Relaxed surfaces of SbCr3O6 (P2/c)

Miller indices refer to the conventional cell with roughly a = 17.4 Å, b = 4.9 Å, c = 5.4 Å, beta = 100.6°. A slab's termination, or an adsorbate's site, needn't be the most stable one. Unless it was free, the lattice is the bulk crystal's, which may come from another functional.

A (011) slab (36 Cr, 72 O and 12 Sb atoms), relaxed in r2SCAN+U with the first 45 atoms held:
120
Lattice="7.3212 0 0 -2.3648 17.2479 0 0 0 25.2391" pbc="T T F"
O 1.586 3.077 10.757
O 6.275 4.206 10.791
Sb 4.811 0.83 10.864
O 4.951 6.734 10.93
O 2.32 7.849 10.982
Sb 0.93 0.8 11.103
O 0.998 10.374 11.114
Cr 0.758 4.856 11.239
Cr 4.422 4.856 11.234
O 5.689 11.494 11.172
Cr 0.464 8.504 11.425
Cr 4.125 8.505 11.424
O 4.362 14.03 11.388
Cr 0.194 12.128 11.603
Cr 3.824 12.124 11.637
O 6.496 1.518 11.774
O 4.243 2.939 11.846
O 2.622 5.185 11.956
O 0.269 6.594 12.037
O 5.985 8.825 12.147
O -1.716 16.333 12.092
O 3.632 10.233 12.228
O 2.011 12.479 12.339
O -0.242 13.901 12.411
Cr 2.43 3.294 12.548
Cr 6.059 3.29 12.581
O 1.892 1.388 12.796
Cr 2.129 6.914 12.76
Cr 5.79 6.914 12.759
Cr 5.496 10.563 12.946
O 0.565 3.925 13.013
Cr 1.831 10.562 12.95
O 5.255 5.044 13.07
Sb -1.997 14.618 13.081
O 3.934 7.569 13.202
O 1.303 8.685 13.255
Sb 1.443 14.588 13.32
O -0.021 11.213 13.394
O 4.668 12.342 13.427
O 0.276 16.104 13.901
O 5.571 2.619 14.375
O 2.939 3.748 14.408
Sb 1.474 0.373 14.482
O 1.615 6.276 14.547
O 6.305 7.392 14.6
O 4.85 3.489 7.258
O 2.257 4.67 7.287
O 0.944 7.226 7.351
O 5.656 8.362 7.417
Sb 4.23 1.439 7.539
O 4.29 10.861 7.548
O 1.703 12.044 7.626
Cr 4.028 5.202 7.721
Cr 0.51 5.413 7.748
Cr 0.097 8.894 7.874
Cr 3.893 9.043 7.885
O 0.319 14.552 7.896
Cr 3.47 12.534 8.097
Cr -0.054 12.725 8.14
O 0.244 3.535 8.288
O 5.934 5.652 8.283
O 3.614 7.055 8.349
O 2.57 2.045 8.4
O 2.017 9.294 8.458
O -0.342 10.705 8.532
O 5.355 12.943 8.676
O 3.13 14.428 8.71
O 1.483 17.066 8.821
Cr 2.011 3.622 8.887
Cr 5.791 3.741 8.929
Cr 1.83 7.394 9.092
Cr 5.457 7.367 9.094
O 5.32 1.883 9.234
Cr 1.5 11.016 9.282
Cr 5.201 11.046 9.278
O 3.835 4.371 9.432
Sb 1.325 15.199 9.395
O 1.285 5.536 9.497
O -0.048 8.034 9.597
Sb 4.795 15.067 9.647
O 4.647 9.149 9.658
O 3.321 11.669 9.804
O 0.699 12.733 9.875
O 3.766 16.677 10.239
Sb 4.876 0.385 14.705
O 4.96 9.907 14.721
O 2.341 11.046 14.795
Cr 1.067 4.4 14.871
Cr 4.735 4.433 14.876
Cr 4.423 8.027 15.061
Cr 0.788 8.064 15.062
O 1.028 13.585 15.055
Cr 0.455 11.653 15.237
Cr 4.178 11.685 15.218
O 3.158 1.102 15.433
O 0.901 2.516 15.565
O 6.6 4.746 15.617
O 4.239 6.135 15.717
O 2.64 8.375 15.815
O 0.282 9.78 15.897
O -1.335 12.002 15.976
Cr 6.353 2.858 16.081
Cr 2.778 2.96 16.123
O 3.745 13.437 16.113
O 2.285 16.052 16.114
Cr 2.354 6.406 16.308
Cr 6.157 6.563 16.319
O 5.974 0.951 16.374
Cr 5.711 10.023 16.479
Cr 2.212 10.157 16.481
O 4.569 3.44 16.603
O 1.945 4.599 16.663
O 0.596 7.09 16.782
O 5.301 8.215 16.842
Sb 1.9 13.783 16.855
O 3.954 10.712 16.951
O 1.35 11.877 17.023
Sb -1.871 13.827 17.227
O 4.652 15.684 17.714
Sb 3.113 16.814 17.74

A (11-1) slab (36 Cr, 72 O and 12 Sb atoms), relaxed in r2SCAN+U with the first 45 atoms held:
120
Lattice="7.3212 0 0 1.6202 17.1757 0 0 0 25.5842" pbc="T T F"
O 4.362 15.091 10.773
O 3.901 5.239 10.856
O 3.985 0.315 10.976
O 5.689 12.566 11.095
O 5.228 2.714 11.179
O 8.32 11.459 11.275
Cr 3.824 13.28 11.417
Cr 7.516 13.277 11.383
O 2.32 8.963 11.677
O 7.08 15.18 11.799
O 4.951 7.862 11.861
Cr 4.125 9.697 11.972
Cr 7.785 9.697 11.973
O 2.011 13.775 12.029
O 6.275 5.361 12.258
Sb 5.324 16.022 12.304
O 3.632 11.556 12.394
O 1.586 4.25 12.463
Sb 8.764 16.043 12.544
Cr 0.758 6.091 12.559
Cr 4.422 6.09 12.554
O 5.985 10.162 12.611
O 5.977 0.472 12.792
Sb 4.811 2.077 13.04
O 7.591 7.958 12.973
Cr 1.831 12.03 13.03
Cr 5.496 12.029 13.026
O 4.668 13.87 13.121
O 2.622 6.564 13.19
Sb 0.93 2.098 13.28
O 7.3 12.759 13.326
O 4.243 4.345 13.556
Cr 2.129 8.423 13.612
Cr 5.79 8.423 13.611
O 1.303 10.258 13.723
O 6.496 2.94 13.785
O 3.934 9.156 13.907
Cr 2.43 4.84 14.167
Cr 6.059 4.843 14.201
O 5.255 6.66 14.309
O 8.347 15.405 14.405
O 0.565 5.554 14.489
O 0.649 0.629 14.608
O 2.352 12.88 14.728
O 1.892 3.029 14.812
O 7.63 14.759 7.137
O 1.702 12.284 7.508
O 4.32 11.139 7.677
Cr 7.23 13.007 7.803
Cr 3.492 12.867 7.861
O 5.662 8.665 8.075
O 3.042 14.822 8.18
O 0.942 7.534 8.272
O 5.36 13.421 8.32
Cr 7.415 9.278 8.424
Cr 3.91 9.436 8.398
O 2.284 5.071 8.674
O 6.989 11.212 8.701
Sb 8.514 15.446 8.679
O 4.843 3.857 8.929
O 2.017 9.82 8.91
Sb 4.657 15.828 8.938
Cr 4.043 5.671 9.001
Cr 7.852 5.829 8.986
O 1.707 0.202 9.076
O 3.621 7.6 9.272
Cr 1.522 11.65 9.358
Cr 5.204 11.705 9.364
O 5.965 6.193 9.48
O 8.008 13.6 9.488
Sb 4.323 1.891 9.569
O 3.319 12.409 9.707
O 7.586 3.959 9.928
Cr 1.837 8.099 9.948
Cr 5.467 8.055 9.95
Sb 0.783 1.688 10.034
O 4.664 9.924 10.092
O 2.532 2.619 10.175
O 7.28 8.817 10.279
Cr 5.77 4.499 10.53
Cr 2.08 4.516 10.562
O 1.279 6.341 10.68
O 4.981 11.749 14.884
Cr 4.181 13.643 15.061
Cr 7.803 13.609 15.053
O 6.298 9.275 15.298
O 1.594 8.18 15.476
O 3.761 15.445 15.537
Cr 4.427 10.013 15.649
Cr 8.108 10.043 15.645
O 6.009 14.1 15.644
Sb 5.56 16.434 15.552
O 2.914 5.695 15.861
O 5.536 4.538 16.056
O 7.617 11.893 16.085
Cr 1.029 6.402 16.249
Cr 4.721 6.437 16.243
O 2.636 10.493 16.308
Sb 1.741 16.126 16.268
O 3.088 0.796 16.587
Sb 1.618 2.108 16.625
Cr 5.731 12.278 16.579
Cr 2.221 12.41 16.577
O 4.234 8.282 16.679
O 1.357 14.179 16.709
Sb 4.996 2.585 16.826
O 7.092 16.569 16.763
O 6.564 6.884 16.906
O 3.975 13 16.918
Cr 2.348 8.654 17.184
Cr 6.154 8.814 17.164
O 0.853 4.709 17.259
O 5.321 10.561 17.306
O 3.168 3.272 17.364
O 7.913 9.426 17.5
Cr 2.73 5.192 17.702
Cr 6.309 5.033 17.761
O 1.936 6.959 17.902
O 4.518 5.774 18.064
O 5.904 3.267 18.365

A (010) slab (36 Cr, 72 O and 12 Sb atoms), relaxed in r2SCAN+U with the first 50 atoms held:
120
Lattice="5.4014 0 0 2.1961 17.1116 0 0 0 28.5448" pbc="T T F"
O 2.16 3.793 11.309
O 3.549 6.034 11.327
O 6.749 11.077 11.327
O 2.737 13.319 11.309
O 5.149 8.556 11.52
O 2.448 8.556 12.082
O 4.861 3.793 12.294
O 0.848 6.034 12.276
O 4.049 11.077 12.276
O 5.437 13.319 12.294
Cr 1.263 4.233 13.014
Cr 4.421 5.618 13.04
Cr 6.278 7.85 13.037
Cr 4.021 9.261 13.037
Cr 5.877 11.494 13.04
Cr 3.634 12.879 13.014
Sb 4.801 1.577 13.2
Sb 5.497 15.534 13.2
O 1.194 2.373 13.735
O 3.703 14.738 13.735
O 4.449 7.442 13.793
O 5.849 9.669 13.793
O 2.846 4.917 13.99
O 2.051 12.195 13.99
O 0 0 14.272
O 2.701 0 14.272
O 5.546 4.917 14.555
O 4.752 12.195 14.555
O 3.894 2.373 14.809
O 1.748 7.442 14.752
O 3.149 9.669 14.752
O 6.404 14.738 14.809
Sb 2.1 1.577 15.345
Sb 2.796 15.534 15.345
Cr 3.964 4.233 15.531
Cr 1.721 5.618 15.505
Cr 3.577 7.85 15.507
Cr 1.32 9.261 15.507
Cr 3.176 11.494 15.505
Cr 6.335 12.879 15.531
O 2.16 3.793 16.251
O 3.549 6.034 16.269
O 6.749 11.077 16.269
O 2.737 13.319 16.251
O 5.149 8.556 16.463
O 2.448 8.556 17.024
O 4.861 3.793 17.236
O 0.848 6.034 17.218
O 4.049 11.077 17.218
O 5.437 13.319 17.236
O 2.448 8.556 7.222
O 4.903 3.802 7.44
O 0.82 6.056 7.401
O 4.076 11.056 7.401
O 5.395 13.31 7.44
Sb 4.812 1.763 8.081
Cr 1.028 7.833 8.112
Cr 3.869 9.278 8.112
Sb 5.487 15.349 8.08
Cr 1.214 4.317 8.151
Cr 4.494 5.615 8.186
Cr 5.804 11.496 8.187
Cr 3.683 12.795 8.152
O 1.308 2.382 8.591
O 3.589 14.73 8.591
O 4.453 7.448 8.816
O 5.846 9.663 8.816
O 2.852 4.946 9.046
O 2.045 12.165 9.046
O 0.055 0.22 9.36
O 4.848 16.894 9.356
O 5.551 4.911 9.648
O 4.747 12.201 9.648
O 3.871 2.378 9.755
O 1.733 7.447 9.844
O 3.164 9.665 9.844
O 6.428 14.734 9.755
Sb 2.076 1.451 10.224
Sb 2.82 15.659 10.226
Cr 3.928 4.181 10.598
Cr 1.747 5.617 10.598
Cr 3.59 7.845 10.555
Cr 1.307 9.266 10.555
Cr 3.15 11.495 10.598
Cr 6.37 12.931 10.598
Cr 1.227 4.181 17.947
Cr 4.448 5.617 17.947
Cr 5.85 11.495 17.947
Cr 3.669 12.931 17.947
Cr 6.291 7.845 17.989
Cr 4.007 9.266 17.989
Sb 4.777 1.451 18.32
Sb 5.521 15.659 18.319
O 4.434 7.447 18.701
O 5.865 9.665 18.701
O 1.17 2.378 18.79
O 3.728 14.734 18.79
O 2.85 4.911 18.897
O 2.047 12.201 18.897
O 2.755 0.22 19.185
O 7.549 16.894 19.189
O 5.552 4.946 19.498
O 4.746 12.165 19.498
O 1.752 7.448 19.729
O 3.145 9.663 19.729
O 4.009 2.382 19.954
O 6.29 14.73 19.954
Cr 3.914 4.317 20.393
Cr 1.793 5.615 20.358
Cr 3.729 7.833 20.432
Cr 6.569 9.278 20.433
Cr 3.104 11.496 20.358
Cr 6.384 12.795 20.393
Sb 2.111 1.763 20.464
Sb 2.786 15.349 20.464
O 2.202 3.802 21.105
O 3.521 6.056 21.144
O 6.777 11.056 21.144
O 2.695 13.31 21.105
O 5.149 8.556 21.323

A (011) slab (36 Cr, 72 O and 12 Sb atoms, net moment 1.9 μB), relaxed in r2SCAN+U with the first 40 atoms held:
120
Lattice="7.3212 0 0 -2.3648 17.2479 0 0 0 24.6583" pbc="T T F"
O 3.613 16.562 10.757
O 1.586 3.077 11.231
Sb 4.811 0.83 11.338
O 6.275 4.206 11.265
O 4.951 6.734 11.404
O 2.32 7.849 11.456
Sb 0.93 0.8 11.577
O 0.998 10.374 11.588
O 5.689 11.494 11.646
Cr 0.758 4.856 11.712
Cr 4.422 4.856 11.708
Cr 0.464 8.504 11.899
Cr 4.125 8.505 11.898
O 4.362 14.03 11.862
Cr 0.194 12.128 12.077
Cr 3.824 12.124 12.111
O 6.496 1.518 12.248
O 4.243 2.939 12.319
O 2.622 5.185 12.43
O 0.269 6.594 12.511
O 5.985 8.825 12.621
O -1.716 16.333 12.566
O 3.632 10.233 12.702
O 2.011 12.479 12.813
O -0.242 13.901 12.885
Cr 2.43 3.294 13.022
Cr 6.059 3.29 13.055
Cr 2.129 6.914 13.234
Cr 5.79 6.914 13.233
O 1.892 1.388 13.27
Cr 1.831 10.562 13.424
Cr 5.496 10.563 13.42
O 0.565 3.925 13.487
O 5.255 5.044 13.544
Sb -1.997 14.618 13.555
O 3.934 7.569 13.676
O 1.303 8.685 13.728
Sb 1.443 14.588 13.794
O -0.021 11.213 13.867
O 4.668 12.342 13.901
O 2.399 1.619 6.516
Sb 4.173 1.488 7.715
O 4.857 3.5 7.668
O 2.314 4.684 7.734
Sb 1.015 1.487 7.832
O 0.957 7.171 7.825
O 5.673 8.316 7.881
O 4.308 10.817 8.018
O 1.705 11.97 8.092
Cr 4.058 5.204 8.153
Cr 0.552 5.367 8.163
O 0.256 14.385 8.175
Cr 0.106 8.851 8.343
Cr 3.913 9.003 8.353
O 0.314 3.325 8.615
Cr 3.476 12.478 8.552
Cr -0.068 12.623 8.61
O 1.497 16.901 8.562
O 5.988 5.595 8.733
O 3.637 7.019 8.824
O 2.031 9.26 8.932
O 2.602 1.942 9.001
O -0.339 10.648 9.024
O 5.355 12.896 9.149
O 3.13 14.374 9.114
Cr 5.775 3.675 9.398
Cr 2.121 3.753 9.491
Sb 1.315 15.242 9.523
Cr 5.482 7.321 9.571
Cr 1.845 7.376 9.577
O 5.286 1.814 9.662
Cr 1.512 10.981 9.767
Cr 5.201 11.01 9.769
O 3.937 4.384 9.883
O 1.278 5.508 9.939
O -0.03 8.002 10.063
O 4.665 9.111 10.119
Sb 4.755 15.043 10.146
O 3.322 11.643 10.269
O 0.688 12.742 10.319
O 0.194 15.984 14.52
O 5.553 2.67 14.81
O 2.934 3.756 14.866
Sb 1.475 0.371 14.994
O 1.6 6.28 15.013
O 6.297 7.4 15.073
O 4.98 9.908 15.198
O 2.372 11.007 15.26
Sb 4.956 0.219 15.374
Cr 1.055 4.375 15.366
Cr 4.754 4.403 15.361
O 1.04 13.525 15.471
Cr 4.416 8.011 15.554
Cr 0.796 8.052 15.557
Cr 0.541 11.656 15.73
Cr 4.164 11.65 15.688
O 3.132 1.005 15.979
O 0.901 2.485 15.993
O 6.599 4.73 16.113
O 2.498 15.642 16.148
O 4.236 6.136 16.196
O 2.639 8.371 16.315
O 0.304 9.776 16.401
Cr 6.314 2.726 16.538
O -1.287 12.019 16.468
Cr 2.789 2.901 16.571
O 3.796 13.371 16.662
Cr 2.355 6.372 16.779
Cr 6.164 6.518 16.778
O 5.946 0.921 16.865
O 4.554 3.406 17.048
Cr 5.736 9.968 16.963
Cr 2.217 10.181 16.992
O 1.957 4.568 17.121
O 0.594 7.065 17.25
Sb 1.941 14.056 17.215
O 5.309 8.199 17.321
O 3.997 10.704 17.424
O 1.403 11.926 17.446
Sb -1.807 13.516 17.677

A (111) slab (36 Cr, 72 O and 12 Sb atoms), relaxed in r2SCAN+U with the first 51 atoms held:
120
Lattice="7.3212 0 0 0.9715 18.0711 0 0 0 25.8893" pbc="T T F"
O 1.303 6.828 10.826
Cr 1.831 8.728 10.904
Cr 5.496 8.73 10.9
O 2.939 1.76 10.968
O 7.08 12.107 11.044
O 5.605 14.554 11.218
O 4.131 17.001 11.393
Cr 1.086 2.309 11.533
Cr 4.743 2.308 11.537
O 7.3 9.277 11.468
O 1.615 4.21 11.611
O 0.906 0.308 11.748
O 4.668 10.376 11.727
Sb 5.324 12.676 11.844
O 6.305 5.292 11.885
Sb 1.443 12.599 12.072
O 6.607 2.487 12.306
Cr 0.789 5.846 12.45
O 6.848 16.67 12.369
Cr 2.723 0.505 12.539
Cr 6.415 0.516 12.507
Cr 4.449 5.845 12.451
O 4.983 7.74 12.52
O 4.254 3.851 12.667
O 2.352 8.825 12.8
O 7.598 13.968 12.945
O 4.55 1.04 13.089
O 2.648 6.014 13.222
Cr 4.179 9.36 13.35
O 1.919 2.126 13.369
Cr 2.454 4.02 13.439
Cr 6.114 4.019 13.44
Cr 7.809 9.349 13.382
O 1.026 11.266 13.52
O 7.617 7.378 13.584
Sb 6.431 15.338 13.817
O 0.597 4.573 14.004
Sb 2.55 15.26 14.045
O 5.996 9.557 14.141
O 3.206 17.56 14.162
O 5.288 5.656 14.279
O 6.924 0.588 14.421
Cr 2.16 7.557 14.352
Cr 5.816 7.556 14.356
O 3.743 10.935 14.496
O 2.269 13.382 14.671
O 8.116 15.829 14.846
O 3.964 8.105 14.921
Cr 1.407 1.135 14.99
Cr 5.071 1.137 14.985
O 5.6 3.037 15.063
Sb 1.915 18.038 7.143
O 1.546 1.827 7.265
O 6.284 2.953 7.583
O 6.643 0.008 8.13
Cr 0.689 3.399 8.174
Cr 4.516 3.529 8.199
O 4.936 5.41 8.2
O 4.222 1.59 8.292
O 2.319 6.498 8.483
O 2.617 3.678 8.797
O 3.023 17.806 8.898
Cr 6.033 1.621 8.996
Cr 4.087 6.921 9.043
Cr 2.496 1.712 9.053
Cr 0.553 7.07 9.08
O 0.963 8.914 9.107
Sb 4.912 14.19 9.147
O 0.276 5.032 9.161
O 5.673 10.04 9.39
O 3.224 15.047 9.387
O 0.568 2.179 9.645
O 5.997 7.213 9.725
O 5.278 3.302 9.947
Cr 2.128 5.192 9.949
Cr 5.808 5.219 9.96
Cr 7.457 10.416 9.965
Cr 3.898 10.517 10.012
O 3.63 8.576 10.094
O 4.37 12.486 10.074
Sb 2.373 16.63 10.366
O 3.933 5.744 10.553
O 2.015 10.751 10.605
Sb 5.948 16.709 10.56
O 5.552 0.618 10.709
O 1.352 9.193 15.171
O 2.98 4.104 15.318
Sb 2.032 11.097 15.327
O 5.853 17.175 15.257
O 3.273 1.264 15.779
O 3.44 15.45 15.823
Cr 1.101 4.643 15.941
O 1.658 6.512 15.921
Cr 3.961 17.394 15.887
Cr 7.724 17.518 15.936
Cr 4.785 4.695 15.959
O 0.909 2.626 16.155
O 6.388 7.659 16.223
Sb 5.584 11.766 16.212
O 2.192 17.901 16.486
O 6.637 4.801 16.739
Sb 2.477 13.811 16.717
O 5.923 0.941 16.763
Cr 6.354 2.811 16.811
Cr 2.827 2.94 16.844
Cr 0.898 8.206 16.916
Cr 4.482 8.227 16.875
O 4.07 12.872 16.977
O 4.325 6.187 17.092
O 4.884 10.13 17.106
O 4.59 3.356 17.404
O 2.717 8.231 17.553
O 1.987 4.424 17.677
Cr 2.432 6.323 17.675
Cr 6.226 6.514 17.749
O 7.718 9.74 17.729
O 6.441 12.007 17.925
O 0.675 6.877 18.309
O 5.428 8.068 18.552
Sb 6.163 10.125 18.808

A (11-1) slab (36 Cr, 72 O and 12 Sb atoms), relaxed in r2SCAN+U with the first 43 atoms held:
120
Lattice="7.3212 0 0 1.6202 17.1757 0 0 0 25.0584" pbc="T T F"
O 4.362 15.091 10.569
O 3.901 5.239 10.653
O 3.985 0.315 10.773
O 5.689 12.566 10.892
O 5.228 2.714 10.976
O 8.32 11.459 11.072
Cr 3.824 13.28 11.214
Cr 7.516 13.277 11.18
O 2.32 8.963 11.474
O 7.08 15.18 11.596
O 4.951 7.862 11.658
Cr 4.125 9.697 11.769
Cr 7.785 9.697 11.77
O 2.011 13.775 11.825
O 6.275 5.361 12.055
Sb 5.324 16.022 12.101
O 3.632 11.556 12.191
O 1.586 4.25 12.26
Sb 8.764 16.043 12.341
Cr 0.758 6.091 12.355
Cr 4.422 6.09 12.351
O 5.985 10.162 12.408
O 5.977 0.472 12.589
Sb 4.811 2.077 12.837
O 7.591 7.958 12.77
Cr 1.831 12.03 12.827
Cr 5.496 12.029 12.822
O 4.668 13.87 12.918
O 2.622 6.564 12.987
Sb 0.93 2.098 13.077
O 7.3 12.759 13.123
O 4.243 4.345 13.352
Cr 2.129 8.423 13.409
Cr 5.79 8.423 13.408
O 1.303 10.258 13.52
O 6.496 2.94 13.581
O 3.934 9.156 13.704
Cr 2.43 4.84 13.964
Cr 6.059 4.843 13.998
O 5.255 6.66 14.106
O 8.347 15.405 14.202
O 0.565 5.554 14.286
O 0.649 0.629 14.405
O 7.608 14.726 6.909
O 1.692 12.27 7.307
O 4.303 11.126 7.482
Cr 7.211 12.99 7.591
O 3.242 1.536 7.687
Cr 3.477 12.866 7.668
O 5.659 8.659 7.876
O 2.979 14.796 8.008
O 0.949 7.54 8.067
O 5.348 13.388 8.109
Cr 7.417 9.269 8.22
Cr 3.902 9.425 8.196
Sb 1.439 1.924 8.384
O 2.282 5.027 8.466
O 6.981 11.196 8.498
Sb 8.435 15.447 8.474
O 4.899 3.817 8.717
O 2.016 9.815 8.71
Sb 4.535 15.909 8.734
Cr 4.036 5.657 8.805
Cr 7.845 5.822 8.806
O 1.393 0.038 9.034
O 3.618 7.579 9.068
Cr 1.513 11.647 9.147
Cr 5.197 11.697 9.149
Sb 4.381 1.932 9.329
O 5.953 6.193 9.28
O 7.984 13.572 9.289
O 3.313 12.404 9.518
O 7.571 4.057 9.703
Cr 5.465 8.047 9.74
Cr 1.835 8.087 9.738
O 2.546 2.588 9.943
O 4.655 9.914 9.896
O 7.278 8.815 10.082
Cr 5.794 4.478 10.332
Cr 2.054 4.467 10.366
O 1.291 6.343 10.487
O 2.33 12.875 14.51
O 1.921 3.032 14.583
O 4.974 11.784 14.698
Cr 4.141 13.591 14.796
Cr 7.807 13.644 14.862
O 3.674 15.47 15
O 6.291 9.324 15.092
O 1.596 8.206 15.282
Cr 4.413 10.024 15.43
Cr 8.102 10.079 15.429
O 5.963 14.184 15.509
Sb 5.428 16.3 15.548
O 4.1 1.908 15.715
O 2.934 5.681 15.723
O 5.522 4.561 15.844
Sb 1.975 16.259 15.808
O 7.59 11.939 15.898
Cr 1.073 6.42 16.042
Cr 4.755 6.429 16.059
O 2.631 10.54 16.083
Sb 2.147 2.097 16.421
Cr 5.701 12.301 16.403
Cr 2.19 12.455 16.379
O 4.241 8.308 16.468
O 1.41 14.249 16.459
O 6.6 6.991 16.648
O 3.947 13.067 16.694
O 4.276 17.169 16.856
Sb 5.164 2.982 16.953
Cr 2.356 8.726 16.968
Cr 6.154 8.88 16.951
O 5.286 10.61 17.112
O 0.917 4.816 17.248
O 7.912 9.497 17.296
O 3.339 3.428 17.61
Cr 2.763 5.332 17.617
O 1.931 7.065 17.718
Cr 6.552 5.514 17.908
O 4.593 5.888 17.951

A (21-1) slab (36 Cr, 72 O and 12 Sb atoms, net moment 2 μB), relaxed in r2SCAN+U with the first 59 atoms held:
120
Lattice="7.3212 0 0 -1.7161 17.8637 0 0 0 27.6727" pbc="T T F"
O -0.051 9.253 11.415
O 5.689 13.066 11.462
Cr 0.194 13.821 11.599
Cr 3.824 13.831 11.632
O -0.242 15.769 11.62
O 0.998 12.02 11.863
Sb 5.324 16.696 11.943
Sb 0.826 2.145 12.007
O 1.992 0.523 12.09
O 0.258 4.471 12.05
O 2.011 14.44 12.13
Sb 4.266 2.214 12.238
Sb 1.443 16.765 12.173
O 1.27 6.891 12.317
Cr 5.766 5.08 12.548
O 2.511 3.142 12.56
Cr 2.074 5.089 12.581
O 3.901 5.844 12.718
O 2.32 9.657 12.765
Cr 0.464 10.436 12.905
Cr 4.125 10.436 12.904
O 3.632 12.342 12.939
O 4.951 8.616 13.169
O 4.668 14.755 13.181
O 5.985 11.021 13.435
O 5.228 3.438 13.547
Cr 1.831 12.935 13.465
Cr 5.496 12.933 13.461
O -0.021 13.709 13.607
O 3.985 1.047 13.836
O 6.275 6.248 14.065
O 1.026 16.52 14.125
Cr 0.758 7.024 14.212
Cr 4.422 7.023 14.207
O 0.269 8.937 14.238
O 1.586 5.203 14.492
O 1.303 11.341 14.504
O 2.622 7.615 14.734
Cr 2.129 9.522 14.769
Cr 5.79 9.521 14.768
O 3.934 10.3 14.908
O 2.352 14.113 14.955
Cr 0.488 14.878 15.125
Cr 4.179 14.868 15.092
O 3.743 16.816 15.113
O 4.983 13.066 15.356
Sb 1.988 17.743 15.435
Sb 4.811 3.192 15.5
O 4.243 5.517 15.543
O 5.977 1.57 15.583
O -1.325 15.487 15.623
Sb 0.93 3.261 15.73
Sb 5.428 17.812 15.666
O 5.255 7.938 15.81
Cr 2.43 6.126 16.041
O 6.496 4.189 16.053
Cr 6.059 6.136 16.074
O 0.565 6.891 16.211
O -1.016 10.704 16.257
O 0.29 14.575 7.258
O 1.727 12.148 8.005
O 3.093 14.763 8.138
Cr 3.505 12.796 8.246
Cr -0.046 12.926 8.179
O 4.338 11.057 8.397
Sb 1.33 15.472 8.591
O 5.407 13.475 8.654
Sb 5.005 15.745 8.82
O 5.662 8.676 9.283
Cr 3.917 9.494 9.446
O -0.316 11.314 9.373
Cr 0.098 9.329 9.507
O 0.933 7.599 9.709
O 0.733 13.816 9.708
O 2.019 9.965 9.867
Cr 1.537 11.837 9.952
Cr 5.215 11.892 9.952
O 5.578 17.312 10.014
O 3.328 12.652 10.138
O 2.274 5.244 10.608
O 4.267 15.389 10.646
O 3.619 7.871 10.657
Cr 4.047 5.873 10.81
Cr 0.521 6.052 10.766
O 4.663 10.313 11.009
O 4.85 4.137 11.106
O 5.957 6.533 11.171
Cr 5.46 8.428 11.247
Cr 1.835 8.462 11.238
Cr 0.794 11.528 16.437
Cr 4.419 11.492 16.452
O 0.291 13.437 16.494
O 1.398 15.825 16.546
O 1.596 9.678 16.644
Cr 5.731 13.898 16.915
Cr 2.202 14.081 16.867
O 1.921 4.501 17.003
O 2.636 12.122 16.994
O 3.976 14.724 17.043
O 0.895 2.246 17.442
O 2.891 7.322 17.534
Cr 4.726 8.106 17.731
Cr 1.004 8.11 17.762
O 4.232 10.015 17.797
O 5.507 6.228 17.932
O 5.312 12.376 17.961
Cr 2.351 10.486 18.223
Cr 6.154 10.617 18.171
O -0.783 8.692 18.297
O 0.588 11.3 18.374
Sb 1.57 3.59 18.835
O 3.335 2.785 18.996
Sb 4.747 4.276 19.035
O 0.731 6.735 19.152
O 1.949 8.979 19.262
Cr 2.729 7.176 19.427
O 3.157 5.302 19.498
Cr 6.249 6.885 19.53
O 4.556 7.814 19.664
O 5.827 5.504 20.444
